Relaxed structures from a DFT study of an N vacancy near the interface of Al2O3 on GaN(0001)

They can include metastable forms and reference structures, such as a clean host or a free molecule. Learned potentials proposed many of the starting structures, and made any amorphous part.

A periodic cell (Al52Ga75H4N74O79, charge -4, net moment 1 μB), relaxed in r2SCAN:
284
Lattice="11.4785 0 0 -0.4415 11.47 0 -0.3313 -0.3754 23.6772" pbc="T T T"
N 0.783 10.084 0.031
N 8.817 2.493 0.097
N 2.553 4.002 0.06
N 4.613 6.309 0.137
N 6.563 0.18 0.201
N 0.362 1.682 0.194
N 11.097 4.781 0.15
N 6.94 8.494 0.186
N 3.906 9.394 0.195
N 1.655 7.101 0.276
N 10.035 7.803 0.342
N 9.141 10.873 0.303
Ga 7.617 4.407 0.532
Ga 5.183 1.521 0.577
Ga 2.178 2.205 0.683
Ga 4.365 4.478 0.687
Ga 2.537 10.653 0.731
Ga 8.315 0.808 0.829
Ga 10.509 3.043 0.778
Ga 1.306 5.26 0.826
Ga 6.494 6.609 0.847
Ga 3.444 7.615 0.833
Ga 5.687 9.832 0.826
Ga 10.958 11.345 0.793
Ga 9.576 5.906 0.876
Ga 0.313 8.368 0.863
Ga 8.662 9.049 0.917
N 5.216 1.503 2.594
N 7.46 3.834 2.639
N 2.139 2.232 2.657
N 10.548 3.015 2.732
N 4.342 4.526 2.669
N 2.559 10.667 2.696
N 10.969 11.407 2.737
N 8.308 0.75 2.762
N 1.281 5.297 2.765
N 6.515 6.866 2.834
N 3.444 7.607 2.769
N 0.375 8.379 2.792
N 8.732 9.128 2.836
N 5.662 9.911 2.761
N 9.694 6.079 2.865
Ga 6.525 0.249 3.336
Ga 3.476 0.985 3.313
Ga 8.745 2.565 3.326
Ga 5.716 3.283 3.255
Ga 2.601 4.001 3.348
Ga 0.38 1.731 3.352
Ga 10.991 4.785 3.416
Ga 7.878 5.574 3.371
Ga 4.766 6.305 3.375
Ga 1.689 7.083 3.412
Ga 10.086 7.857 3.433
Ga 6.958 8.625 3.437
Ga 3.887 9.4 3.371
Ga 0.818 10.159 3.405
Ga 9.187 10.932 3.388
N 6.535 0.222 5.299
N 3.455 0.968 5.283
N 0.373 1.72 5.315
N 8.762 2.51 5.309
N 5.674 3.261 5.256
N 2.571 4.008 5.313
N 7.871 5.562 5.342
N 4.762 6.315 5.334
N 3.885 9.388 5.327
N 9.202 10.921 5.344
N 10.977 4.773 5.372
N 1.68 7.076 5.36
N 10.083 7.86 5.384
N 6.982 8.637 5.383
N 0.807 10.142 5.352
Ga 8.306 0.727 5.945
Ga 5.212 1.494 5.929
Ga 7.428 3.774 5.938
Ga 4.343 4.517 5.924
Ga -0.071 -0.05 5.992
Ga 2.13 2.228 5.964
Ga 10.527 2.986 5.976
Ga 1.258 5.283 5.996
Ga 9.637 6.058 5.971
Ga 6.542 6.831 5.953
Ga 3.448 7.598 5.965
Ga 0.367 8.359 6.006
Ga 8.761 9.138 5.993
Ga 5.648 9.916 5.963
Ga 2.568 10.668 5.971
N 8.305 0.695 7.91
N 5.189 1.478 7.89
N 2.112 2.219 7.933
N 10.527 2.969 7.945
N 7.424 3.763 7.904
N 4.328 4.529 7.879
N 9.624 6.045 7.931
N 6.548 6.84 7.91
N 3.44 7.599 7.921
N 8.775 9.12 7.946
N 5.64 9.912 7.916
N 2.548 10.654 7.927
N -0.063 -0.071 7.954
N 1.238 5.28 7.97
N 0.363 8.339 7.962
Ga 6.526 0.231 8.547
Ga 8.746 2.476 8.539
Ga 5.649 3.256 8.511
Ga 4.779 6.316 8.497
Ga 6.986 8.642 8.517
Ga 3.874 9.389 8.547
Ga 3.437 0.955 8.583
Ga 0.364 1.694 8.632
Ga 2.585 3.993 8.55
Ga 10.921 4.764 8.579
Ga 7.856 5.55 8.556
Ga 1.689 7.074 8.587
Ga 10.079 7.81 8.594
Ga 0.805 10.111 8.62
Ga 9.205 10.909 8.581
N 4.787 6.326 10.433
N 6.502 0.261 10.5
N 3.411 0.936 10.55
N 8.74 2.466 10.487
N 5.636 3.265 10.45
N 2.611 3.978 10.523
N 7.82 5.544 10.532
N 6.994 8.681 10.459
N 3.863 9.392 10.498
N 9.226 10.901 10.535
N 0.353 1.645 10.643
N 10.878 4.749 10.562
N 1.703 7.035 10.583
N 10.076 7.764 10.557
N 0.814 10.033 10.593
Ga 1.226 5.216 11.001
Ga 10.477 2.936 11.142
Ga 7.396 3.733 11.065
Ga 4.378 4.564 11.089
Ga 6.52 6.885 11.063
Ga 3.491 7.6 11.086
Ga 8.782 9.122 11.087
Ga 5.642 9.942 11.06
Ga 8.289 0.682 11.172
Ga 5.161 1.523 11.166
Ga 2.127 2.219 11.214
Ga 2.543 10.629 11.222
Ga 9.543 6.024 11.282
Ga 0.347 8.247 11.265
Ga -0.501 11.282 11.304
H 8.303 0.631 12.706
O 1.077 5.004 12.838
O 6.572 7.391 12.841
O 7.29 3.364 12.895
O 3.889 7.529 12.895
O 9.063 8.968 12.93
O 5.359 10.025 12.889
O 4.84 1.856 12.966
O 4.736 4.739 12.973
O 1.837 2.444 13.072
O 10.372 2.976 13.103
O -0.252 10.681 13.103
O 2.557 10.861 13.127
O 8.995 6.124 13.16
O 0.206 7.844 13.198
Al 8.134 7.674 13.658
Al 5.579 3.261 13.774
Al 0.485 3.57 13.789
Al 5.296 8.401 13.801
Al 8.699 2.881 13.887
Al 4.024 6.086 13.908
Al 0.814 6.354 13.932
Al 4.183 10.927 13.936
Al 10.562 9.192 14.066
Al 1.116 11.137 14.314
Al 2.785 2.382 14.584
O 2.419 6.176 14.734
O 8.6 1.306 14.753
O -0.319 5.215 14.821
Al 9.31 5.718 14.924
O 6.955 8.612 14.862
O 4.255 9.43 14.962
O 5.476 0.476 15.084
O 0.371 0.798 15.12
O 4.107 3.488 15.068
O 5.065 6.867 15.069
O 9.613 7.615 15.109
O 8.937 4.001 15.184
O 0.694 9.633 15.246
O 9.421 10.231 15.22
Al 10.108 0.49 15.332
O 2.978 0.754 15.304
O 6.629 2.949 15.255
O 1.313 3.154 15.382
Al 6.984 1.156 15.633
O 7.487 5.91 15.713
Al 7.946 9.627 15.953
Al 6.482 7.31 16.133
Al 7.429 4.185 16.315
Al 2.419 6.473 16.478
Al 4.443 0.844 16.59
Al 0.576 1.927 16.623
Al -0.165 5.025 16.621
Al 4.065 9.142 16.646
O 7.216 11.066 16.569
O 10.276 1.393 16.814
Al 4.298 3.89 16.794
O 2.581 8.197 16.8
O 9.723 5.813 16.928
O 0.746 6.46 16.874
Al 0.966 9.071 16.884
Al 9.6 7.597 17.013
O 7.952 8.259 17.087
O 6.135 1.419 17.263
O 5.889 4.45 17.414
O 3.225 5.212 17.38
O 5.319 8.048 17.355
O 10.756 8.872 17.424
O 3.792 2.339 17.468
O -0.094 3.498 17.482
O 3.983 10.711 17.465
O 8.508 3.785 17.76
Al 9.577 2.432 18.019
Al 7.142 0.331 18.112
O 1.399 1.289 18.054
O 1.535 9.798 18.456
Al 9.08 5.337 18.639
O 8.506 1.152 18.748
O 9.672 7.218 18.979
Al 5.06 7.657 19.072
Al 10.238 9.266 19.113
Al 1.505 -0.068 19.166
Al 3.328 2.32 19.243
O 2.1 3.707 19.232
Al 5.864 4.637 19.23
O 10.733 4.988 19.341
Al 2.883 5.323 19.348
O 8.647 10.073 19.336
O 5.902 10.74 19.275
O -0.665 10.972 19.287
Al 0.298 3.473 19.379
O 4.613 5.993 19.37
O 1.651 6.647 19.435
O 3.726 8.78 19.41
Al 4.078 10.607 19.363
O 3.359 0.499 19.525
O 10.568 2.174 19.504
O 7.551 5.197 19.627
Al 9.859 0.477 19.689
Al 1.923 8.433 19.662
O 4.847 3.247 19.813
Al -0.217 6.66 19.807
O 6.509 8.016 19.938
Al 7.103 9.618 19.89
O 0.092 8.482 20.077
O 1.09 11.092 21.095
O 2.981 2.179 21.236
O 6.905 2.171 21.207
O 0.527 3.695 21.256
O 3.041 5.107 21.253
O 3.938 10.603 21.309
O 9.338 0.576 21.412
O 5.836 4.884 21.449
O 9.096 3.861 21.484
Al 7.668 5.04 21.471
O 10.769 6.314 21.538
O 2.027 8.602 21.479
Al 3.066 0.418 21.647
Al 5.474 3.029 21.611
O 4.807 7.647 21.718
O 9.99 9.195 21.749
O 7.243 9.677 21.652
O 7.999 6.802 21.803
Al 0.442 9.534 21.776
Al 8.451 2.165 21.936
Al 2.194 3.639 21.869
Al 10.66 4.544 22.002
Al 4.436 5.906 21.992
Al 6.616 7.989 21.953
Al 3.645 8.998 22.031
Al 9.604 7.464 22.211
Al 8.753 10.438 22.171
H 6.282 -0.251 22.86
H -0.009 1.292 22.851
H 1.337 6.749 22.933
N 5.131 2.84 23.433
N 3.081 0.512 23.598

A periodic cell (Al52Ga75H4N74O79, charge -3), relaxed in r2SCAN:
284
Lattice="11.4785 0 0 -0.4415 11.47 0 -0.3313 -0.3754 23.6772" pbc="T T T"
N 0.806 10.143 0.025
N 8.665 2.558 0.123
N 2.488 4.028 0.071
N 6.538 0.152 0.23
N 0.29 1.741 0.197
N 10.893 4.861 0.172
N 4.771 6.262 0.174
N 6.985 8.494 0.155
N 3.912 9.37 0.192
N 1.702 7.085 0.261
N 10.131 7.961 0.286
N 9.138 10.939 0.288
Ga 5.136 1.457 0.651
Ga 2.134 2.215 0.698
Ga 7.182 3.911 0.691
Ga 4.314 4.476 0.727
Ga 2.553 10.64 0.749
Ga 10.416 3.078 0.798
Ga 1.195 5.275 0.818
Ga 6.872 6.46 0.818
Ga 3.529 7.558 0.822
Ga 0.395 8.411 0.847
Ga 5.7 9.776 0.828
Ga 10.956 11.374 0.801
Ga 8.276 0.795 0.856
Ga 9.453 6.178 0.879
Ga 8.686 9.094 0.891
N 5.195 1.442 2.645
N 2.118 2.206 2.665
N 10.504 2.987 2.739
N 7.413 3.718 2.738
N 4.323 4.477 2.696
N 2.559 10.628 2.707
N 10.963 11.385 2.74
N 8.295 0.701 2.778
N 1.25 5.271 2.752
N 6.575 6.76 2.771
N 3.465 7.56 2.758
N 0.387 8.35 2.78
N 8.744 9.099 2.813
N 5.671 9.844 2.761
N 9.675 6.039 2.853
Ga 3.445 0.945 3.339
Ga 5.656 3.213 3.345
Ga 4.801 6.26 3.341
Ga 6.516 0.182 3.363
Ga 0.358 1.71 3.361
Ga 8.732 2.487 3.399
Ga 2.57 3.98 3.356
Ga 10.972 4.759 3.418
Ga 7.888 5.488 3.415
Ga 1.699 7.052 3.4
Ga 10.092 7.826 3.425
Ga 6.98 8.546 3.402
Ga 3.89 9.354 3.372
Ga 0.813 10.129 3.41
Ga 9.184 10.892 3.4
N 6.527 0.178 5.317
N 3.438 0.934 5.301
N 0.358 1.692 5.32
N 5.65 3.216 5.311
N 2.556 3.981 5.318
N 4.774 6.281 5.31
N 1.679 7.043 5.347
N 3.881 9.354 5.325
N 8.753 2.461 5.356
N 10.965 4.74 5.372
N 7.869 5.508 5.365
N 10.08 7.821 5.373
N 6.98 8.584 5.354
N 0.797 10.111 5.352
N 9.191 10.882 5.35
Ga 4.327 4.496 5.935
Ga -0.081 -0.083 5.995
Ga 8.294 0.676 5.978
Ga 5.196 1.442 5.958
Ga 2.116 2.2 5.973
Ga 10.52 2.958 5.997
Ga 7.415 3.728 5.974
Ga 1.245 5.258 5.996
Ga 9.634 6.025 5.983
Ga 6.541 6.791 5.96
Ga 3.45 7.56 5.952
Ga 0.364 8.325 6.002
Ga 8.753 9.095 5.989
Ga 5.648 9.866 5.965
Ga 2.56 10.628 5.976
N 8.289 0.663 7.936
N 5.18 1.446 7.911
N 2.103 2.194 7.938
N 7.413 3.733 7.932
N 4.322 4.507 7.886
N 9.617 6.018 7.939
N 6.545 6.815 7.912
N 3.434 7.571 7.906
N 8.766 9.091 7.943
N 5.636 9.884 7.921
N 2.539 10.623 7.93
N -0.076 -0.1 7.953
N 10.518 2.948 7.957
N 1.228 5.258 7.967
N 0.356 8.311 7.956
Ga 5.634 3.226 8.526
Ga 2.576 3.974 8.544
Ga 4.772 6.298 8.496
Ga 6.98 8.616 8.527
Ga 3.869 9.357 8.545
Ga 6.511 0.202 8.581
Ga 3.427 0.924 8.584
Ga 0.35 1.665 8.626
Ga 8.74 2.446 8.555
Ga 10.917 4.743 8.59
Ga 7.849 5.527 8.566
Ga 1.685 7.051 8.584
Ga 10.072 7.786 8.595
Ga 0.793 10.083 8.617
Ga 9.196 10.879 8.589
N 4.78 6.321 10.425
N 6.473 0.258 10.547
N 3.398 0.912 10.55
N 8.739 2.444 10.501
N 5.623 3.242 10.47
N 2.608 3.965 10.511
N 7.813 5.529 10.541
N 6.985 8.668 10.467
N 3.857 9.369 10.493
N 9.212 10.885 10.541
N 0.335 1.62 10.623
N 10.88 4.736 10.576
N 1.701 7.02 10.578
N 10.068 7.75 10.556
N 0.799 10.013 10.588
Ga 1.229 5.203 11.005
Ga 10.48 2.921 11.145
Ga 7.394 3.714 11.053
Ga 4.373 4.563 11.079
Ga 6.51 6.869 11.072
Ga 3.485 7.583 11.097
Ga 8.774 9.106 11.091
Ga 5.626 9.924 11.077
Ga 8.279 0.664 11.193
Ga 5.112 1.524 11.208
Ga 2.106 2.2 11.163
Ga 2.534 10.598 11.206
Ga 9.54 6.013 11.282
Ga 0.341 8.229 11.256
Ga -0.512 11.265 11.302
H 8.311 0.612 12.73
O 6.564 7.388 12.847
O 7.303 3.332 12.884
O 4.809 4.812 12.928
O 1.146 4.993 12.85
O 3.873 7.517 12.911
O 9.061 8.97 12.934
O 5.323 10.001 12.902
O 4.647 2.015 13.016
O 1.825 2.391 13.009
O 10.417 2.976 13.107
O -0.255 10.687 13.11
O 2.553 10.819 13.101
O 9.007 6.141 13.159
O 0.218 7.84 13.185
Al 8.124 7.678 13.653
Al 5.612 3.347 13.754
Al 0.562 3.534 13.778
Al 5.286 8.386 13.811
Al 8.745 2.89 13.872
Al 4.029 6.073 13.929
Al 0.85 6.359 13.921
Al 4.145 10.881 13.971
Al 10.565 9.182 14.066
Al 1.132 11.119 14.291
Al 2.986 2.345 14.366
O 8.668 1.337 14.776
O -0.28 5.241 14.827
O 2.427 6.206 14.775
Al 9.35 5.747 14.911
O 6.96 8.627 14.86
O 5.554 0.467 15.004
O 4.126 3.625 14.986
O 4.246 9.414 14.999
O 5.075 6.866 15.086
O 9.653 7.647 15.109
O 3.094 0.725 15.203
O 0.448 0.773 15.169
O 6.644 2.962 15.229
O 8.954 4.032 15.154
O 0.727 9.62 15.242
O 9.448 10.253 15.224
O 1.435 3.119 15.325
Al 10.175 0.504 15.355
Al 7.033 1.171 15.595
O 7.519 5.948 15.689
Al 7.964 9.647 15.935
Al 6.498 7.332 16.135
Al 7.447 4.216 16.258
Al 4.506 0.846 16.505
Al 2.419 6.506 16.515
Al 0.68 1.987 16.6
Al -0.131 5.077 16.613
O 7.247 11.087 16.56
Al 4.284 3.954 16.704
Al 4.075 9.162 16.687
O 10.369 1.44 16.827
O 9.746 5.843 16.904
O 0.745 6.521 16.924
O 2.592 8.223 16.87
Al 0.978 9.106 16.895
Al 9.628 7.639 17.007
O 7.973 8.287 17.082
O 6.151 1.434 17.215
O 3.81 2.364 17.3
O 5.882 4.497 17.31
O 3.204 5.213 17.413
O 5.339 8.069 17.37
O 10.764 8.934 17.437
O 0.002 3.559 17.477
O 3.988 10.76 17.467
O 8.52 3.815 17.722
Al 9.587 2.462 17.988
Al 7.152 0.358 18.083
O 1.516 1.406 18.118
O 1.546 9.868 18.474
Al 9.088 5.382 18.573
O 8.505 1.202 18.722
Al 3.261 2.324 18.99
O 9.678 7.227 18.957
Al 5.827 4.643 19.094
Al 5.072 7.692 19.086
Al 10.262 9.344 19.118
Al 1.526 -0.009 19.205
O 2.1 3.704 19.334
O 8.663 10.142 19.336
O 5.912 10.789 19.264
O -0.648 11.059 19.302
Al 0.286 3.515 19.387
O 10.695 4.996 19.365
Al 2.92 5.329 19.389
O 4.641 6.021 19.372
O 3.74 8.824 19.414
Al 4.091 10.662 19.373
O 10.55 2.234 19.498
O 7.496 5.267 19.497
O 1.671 6.652 19.474
O 3.394 0.596 19.578
Al 9.844 0.538 19.692
O 4.776 3.31 19.668
Al 1.933 8.459 19.656
Al -0.215 6.685 19.794
O 6.519 8.073 19.945
Al 7.116 9.673 19.879
O 0.099 8.509 20.055
O 1.563 -0.27 21.113
O 6.723 2.138 21.247
O 0.489 3.714 21.306
O 3.088 5.126 21.29
Al 7.616 5.182 21.269
O 3.96 10.629 21.32
O 9.273 0.668 21.412
O 3.308 2.29 21.463
O 5.879 4.829 21.518
O 10.748 6.34 21.521
O 2.026 8.674 21.465
Al 5.216 2.947 21.555
O 8.899 3.956 21.575
O 7.248 9.74 21.64
Al 3.135 0.468 21.685
O 8.016 6.86 21.741
O 4.817 7.651 21.711
O 10.007 9.297 21.699
Al 0.464 9.619 21.783
Al 8.286 2.185 21.934
Al 2.199 3.671 21.877
Al 6.621 8.054 21.943
Al 10.569 4.581 22.002
Al 4.5 5.905 22.034
Al 3.654 9.011 22.028
Al 9.631 7.55 22.17
Al 8.748 10.509 22.16
H 6.246 -0.258 22.887
H -0.066 1.343 22.852
H 1.371 6.735 22.919
N 5.147 2.793 23.546
N 3.056 0.513 23.631

A periodic cell (Al52Ga75H4N74O79, charge -2, net moment 1 μB), relaxed in r2SCAN:
284
Lattice="11.4785 0 0 -0.4415 11.47 0 -0.3313 -0.3754 23.6772" pbc="T T T"
N 0.801 10.14 0.033
N 8.664 2.556 0.13
N 2.486 4.026 0.077
N 6.535 0.151 0.237
N 0.288 1.738 0.206
N 10.889 4.858 0.178
N 4.772 6.26 0.182
N 6.981 8.49 0.162
N 3.908 9.368 0.196
N 1.7 7.082 0.269
N 10.124 7.952 0.295
N 9.133 10.934 0.296
Ga 5.133 1.456 0.652
Ga 2.131 2.213 0.7
Ga 7.185 3.908 0.692
Ga 4.31 4.474 0.732
Ga 2.549 10.638 0.75
Ga 10.414 3.075 0.802
Ga 1.192 5.273 0.821
Ga 6.857 6.467 0.821
Ga 3.526 7.557 0.826
Ga 0.389 8.407 0.849
Ga 5.695 9.774 0.829
Ga 10.952 11.37 0.803
Ga 8.274 0.792 0.859
Ga 9.45 6.171 0.882
Ga 8.683 9.091 0.895
N 5.194 1.441 2.65
N 2.117 2.205 2.671
N 10.505 2.985 2.746
N 7.413 3.718 2.743
N 4.321 4.476 2.703
N 2.558 10.627 2.711
N 10.963 11.384 2.745
N 8.295 0.7 2.784
N 1.249 5.269 2.757
N 6.571 6.761 2.778
N 3.462 7.559 2.764
N 0.386 8.348 2.785
N 8.743 9.097 2.82
N 5.669 9.844 2.765
N 9.672 6.037 2.857
Ga 3.444 0.943 3.339
Ga 5.655 3.212 3.345
Ga 4.798 6.26 3.342
Ga 6.515 0.181 3.361
Ga 0.358 1.708 3.363
Ga 8.732 2.487 3.398
Ga 2.568 3.979 3.358
Ga 10.97 4.758 3.42
Ga 7.885 5.489 3.413
Ga 1.696 7.05 3.402
Ga 10.09 7.824 3.425
Ga 6.978 8.546 3.403
Ga 3.888 9.353 3.371
Ga 0.812 10.127 3.411
Ga 9.184 10.89 3.399
N 6.529 0.178 5.318
N 3.438 0.934 5.303
N 0.361 1.691 5.324
N 5.652 3.216 5.311
N 2.556 3.98 5.322
N 4.774 6.282 5.314
N 3.881 9.353 5.327
N 8.758 2.461 5.357
N 10.967 4.739 5.377
N 7.871 5.509 5.365
N 1.68 7.042 5.353
N 10.083 7.82 5.375
N 6.982 8.583 5.357
N 0.799 10.11 5.355
N 9.196 10.881 5.352
Ga 4.328 4.496 5.932
Ga -0.078 -0.084 5.997
Ga 8.298 0.676 5.97
Ga 5.197 1.442 5.954
Ga 2.118 2.199 5.973
Ga 10.524 2.957 5.998
Ga 7.418 3.728 5.967
Ga 1.246 5.257 5.999
Ga 9.636 6.025 5.98
Ga 6.543 6.79 5.957
Ga 3.452 7.56 5.951
Ga 0.366 8.325 6.001
Ga 8.756 9.094 5.986
Ga 5.649 9.864 5.958
Ga 2.561 10.628 5.975
N 8.3 0.663 7.927
N 5.184 1.444 7.905
N 2.107 2.194 7.939
N 7.421 3.732 7.923
N 4.323 4.507 7.882
N 9.622 6.019 7.936
N 6.549 6.811 7.909
N 3.439 7.57 7.908
N 8.773 9.09 7.94
N 5.641 9.879 7.912
N 2.544 10.624 7.928
N -0.066 -0.099 7.956
N 10.528 2.945 7.96
N 1.232 5.256 7.973
N 0.361 8.312 7.956
Ga 8.746 2.445 8.548
Ga 5.641 3.228 8.511
Ga 2.581 3.971 8.547
Ga 4.777 6.296 8.494
Ga 6.985 8.613 8.52
Ga 3.874 9.359 8.54
Ga 6.521 0.197 8.559
Ga 3.431 0.925 8.584
Ga 0.36 1.665 8.633
Ga 10.919 4.743 8.586
Ga 7.854 5.525 8.56
Ga 1.69 7.052 8.58
Ga 10.077 7.786 8.591
Ga 0.8 10.083 8.617
Ga 9.203 10.878 8.584
N 5.634 3.247 10.445
N 4.786 6.316 10.423
N 6.496 0.245 10.512
N 3.406 0.917 10.544
N 8.745 2.445 10.491
N 2.61 3.964 10.514
N 7.82 5.53 10.531
N 6.994 8.663 10.457
N 3.861 9.372 10.488
N 9.223 10.885 10.535
N 0.352 1.627 10.635
N 10.883 4.738 10.568
N 1.705 7.023 10.572
N 10.076 7.751 10.551
N 0.808 10.016 10.588
Ga 7.398 3.715 11.047
Ga 1.233 5.207 10.999
Ga 10.483 2.922 11.139
Ga 4.38 4.553 11.073
Ga 6.517 6.867 11.068
Ga 3.493 7.584 11.086
Ga 8.78 9.107 11.087
Ga 5.638 9.921 11.062
Ga 8.287 0.665 11.181
Ga 5.15 1.511 11.168
Ga 2.127 2.203 11.199
Ga 2.543 10.607 11.209
Ga 9.543 6.016 11.275
Ga 0.347 8.233 11.253
Ga -0.504 11.267 11.302
H 8.312 0.617 12.718
O 1.124 5.015 12.838
O 6.57 7.385 12.84
O 7.308 3.353 12.873
O 4.775 4.771 12.932
O 3.88 7.516 12.896
O 9.066 8.971 12.925
O 5.339 10.006 12.885
O 4.789 1.903 12.955
O 1.829 2.434 13.047
O 10.399 2.986 13.091
O 9.019 6.141 13.144
O -0.253 10.698 13.106
O 2.555 10.837 13.103
O 0.224 7.851 13.176
Al 5.597 3.288 13.734
Al 8.13 7.679 13.652
Al 0.513 3.58 13.781
Al 5.289 8.393 13.804
Al 8.727 2.888 13.868
Al 4.033 6.073 13.913
Al 0.847 6.372 13.923
Al 4.167 10.908 13.937
Al 10.564 9.192 14.066
Al 1.129 11.13 14.303
Al 2.832 2.377 14.518
O 8.648 1.331 14.766
O -0.286 5.23 14.811
O 2.431 6.197 14.76
Al 9.343 5.742 14.905
O 6.958 8.628 14.852
O 5.524 0.466 15.034
O 4.103 3.56 14.988
O 4.246 9.426 14.974
O 5.074 6.864 15.072
O 9.652 7.641 15.097
O 3.035 0.74 15.239
O 0.419 0.786 15.17
O 6.638 2.958 15.217
O 8.955 4.025 15.151
O 0.714 9.628 15.24
O 9.436 10.248 15.219
Al 10.147 0.501 15.359
O 1.355 3.148 15.364
Al 7.014 1.17 15.603
O 7.518 5.946 15.669
Al 7.952 9.648 15.938
Al 6.495 7.329 16.126
Al 7.443 4.213 16.248
Al 4.485 0.843 16.52
Al 2.421 6.501 16.504
Al 0.621 1.97 16.636
Al -0.137 5.056 16.606
O 7.237 11.091 16.565
Al 4.286 3.942 16.703
Al 4.069 9.164 16.663
O 10.328 1.421 16.843
O 2.584 8.223 16.849
O 9.745 5.837 16.896
O 0.746 6.498 16.898
Al 0.975 9.113 16.895
Al 9.626 7.633 17
O 7.968 8.278 17.072
O 6.137 1.44 17.224
O 3.79 2.362 17.312
O 5.879 4.497 17.299
O 3.203 5.205 17.4
O 5.33 8.069 17.356
O 10.762 8.926 17.433
O -0.041 3.546 17.494
O 3.974 10.751 17.467
O 8.505 3.815 17.719
Al 9.564 2.46 18.008
Al 7.136 0.36 18.091
O 1.486 1.398 18.125
O 1.539 9.864 18.477
Al 9.082 5.38 18.57
O 8.484 1.201 18.743
Al 3.263 2.329 19.012
O 9.672 7.223 18.951
Al 5.822 4.645 19.085
Al 5.064 7.691 19.075
Al 10.253 9.336 19.114
Al 1.514 -0.014 19.212
O 2.089 3.704 19.335
O 8.652 10.134 19.337
O 5.897 10.783 19.265
O -0.66 11.05 19.309
Al 0.272 3.509 19.4
O 10.682 4.992 19.378
Al 2.912 5.328 19.387
O 4.634 6.018 19.365
O 3.729 8.815 19.417
Al 4.076 10.653 19.372
O 10.535 2.227 19.513
O 7.489 5.265 19.496
O 1.659 6.649 19.466
O 3.382 0.593 19.579
Al 9.831 0.529 19.7
O 4.777 3.312 19.67
Al 1.922 8.454 19.66
Al -0.226 6.681 19.799
O 6.506 8.069 19.945
Al 7.104 9.67 19.883
O 0.087 8.506 20.058
O 1.554 -0.274 21.119
O 6.718 2.132 21.258
O 0.483 3.709 21.315
O 3.082 5.127 21.293
Al 7.609 5.179 21.267
O 3.949 10.625 21.322
O 9.266 0.661 21.422
O 3.304 2.29 21.46
O 5.874 4.827 21.528
O 10.743 6.338 21.529
O 2.016 8.666 21.471
Al 5.215 2.949 21.559
O 8.891 3.954 21.583
O 7.239 9.735 21.646
Al 3.128 0.465 21.685
O 8.009 6.856 21.746
O 4.81 7.648 21.721
O 10 9.292 21.712
Al 0.455 9.614 21.786
Al 8.283 2.181 21.938
Al 2.194 3.671 21.879
Al 6.614 8.049 21.944
Al 10.562 4.579 22.005
Al 4.495 5.903 22.038
Al 3.646 9.007 22.03
Al 9.624 7.546 22.177
Al 8.74 10.502 22.166
H 6.244 -0.259 22.894
H -0.07 1.341 22.861
H 1.368 6.734 22.927
N 3.053 0.514 23.636
N 5.146 2.795 23.555
